Relaxed crystal structures

Hg4TeSe3 (Pmn21), relaxed in r2SCAN+rVV10:
{"group": "Pmn2_1", "cell": {"a": 8.812, "b": 7.63, "c": 7.231}, "sites": [["Hg", "2a", 0, 0.1567, 0], ["Hg", "2a", 0, 0.8169, 0.4821], ["Hg", "4b", 0.2425, 0.661, 0.9761], ["Te", "2a", 0, 0.1645, 0.6102], ["Se", "2a", 0, 0.825, 0.1116], ["Se", "4b", 0.2473, 0.3343, 0.1078]]}

Hg4TeSe3 (I-42m), relaxed in r2SCAN+rVV10:
{"group": "I-42m", "cell": {"a": 6.243, "c": 12.465}, "sites": [["Hg", "8i", 0.2597, 0.2597, 0.129], ["Te", "2a", 0, 0, 0], ["Se", "2b", 0, 0, 0.5], ["Se", "4d", 0, 0.5, 0.25]]}

Na4HgSe3 (Cc), relaxed in r2SCAN+rVV10:
{"group": "Cc", "cell": {"a": 14.759, "b": 7.005, "c": 9.568, "beta": 115.49}, "sites": [["Na", "4a", 0, 0.1551, 0], ["Na", "4a", 0.0657, 0.2928, 0.718], ["Na", "4a", 0.2201, 0.2265, 0.4833], ["Na", "4a", 0.3808, 0.2247, 0.8694], ["Hg", "4a", 0.2347, 0.3172, 0.1235], ["Se", "4a", 0.0665, 0.4849, 0.4592], ["Se", "4a", 0.2039, -0.0014, 0.2277], ["Se", "4a", 0.3972, 0.483, 0.1571]]}

Ga4TeSe3 (P63mc), relaxed in r2SCAN+rVV10:
{"group": "P6_3mc", "cell": {"a": 3.839, "c": 32.535}, "sites": [["Ga", "2a", 0, 0, 0], ["Ga", "2a", 0, 0, 0.0748], ["Ga", "2b", "1/3", "2/3", 0.2433], ["Ga", "2b", "1/3", "2/3", 0.3178], ["Te", "2a", 0, 0, 0.3596], ["Se", "2a", 0, 0, 0.2088], ["Se", "2b", "1/3", "2/3", 0.4655], ["Se", "2b", "1/3", "2/3", 0.6091]]}

Ga4TeSe3 (Cm), relaxed in r2SCAN+rVV10:
{"group": "Cm", "cell": {"a": 13.278, "b": 7.666, "c": 8.493, "beta": 104.97}, "sites": [["Te", "2a", 0.0525, 0, 0.315], ["Se", "2a", 0.5477, 0, 0.2841], ["Se", "4b", 0.2974, 0.2502, 0.2862], ["Ga", "2a", 0.1946, 0, 0.1492], ["Ga", "2a", 0.6919, 0, 0.1474], ["Ga", "4b", 0.4399, 0.2461, 0.1492], ["Te", "2a", 0.4484, 0, 0.686], ["Se", "2a", 0.9531, 0, 0.7179], ["Se", "4b", 0.2035, 0.2508, 0.7147], ["Ga", "2a", 0.1433, 0, 0.8524], ["Ga", "2a", 0.6453, 0, 0.8514], ["Ga", "4b", 0.391, 0.2533, 0.8533]]}

Zn4Se3S (R3m), relaxed in r2SCAN+rVV10:
{"group": "R3m", "cell": {"a": 3.94, "c": 38.627}, "sites": [["Zn", "3a", 0, 0, 0], ["Zn", "3a", 0, 0, 0.2482], ["Zn", "3a", 0, 0, 0.4966], ["Zn", "3a", 0, 0, 0.7448], ["Se", "3a", 0, 0, 0.3113], ["Se", "3a", 0, 0, 0.5597], ["Se", "3a", 0, 0, 0.8081], ["S", "3a", 0, 0, 0.0602]]}

Hg4Se3S (Pmn21), relaxed in r2SCAN+rVV10:
{"group": "Pmn2_1", "cell": {"a": 8.591, "b": 7.447, "c": 7.035}, "sites": [["Hg", "2a", 0, 0.1547, 0], ["Hg", "2a", 0, 0.8276, 0.4856], ["Hg", "4b", 0.244, 0.671, 0.0025], ["Se", "2a", 0, 0.1619, 0.6215], ["Se", "4b", 0.2486, 0.333, 0.1232], ["S", "2a", 0, 0.8319, 0.1219]]}
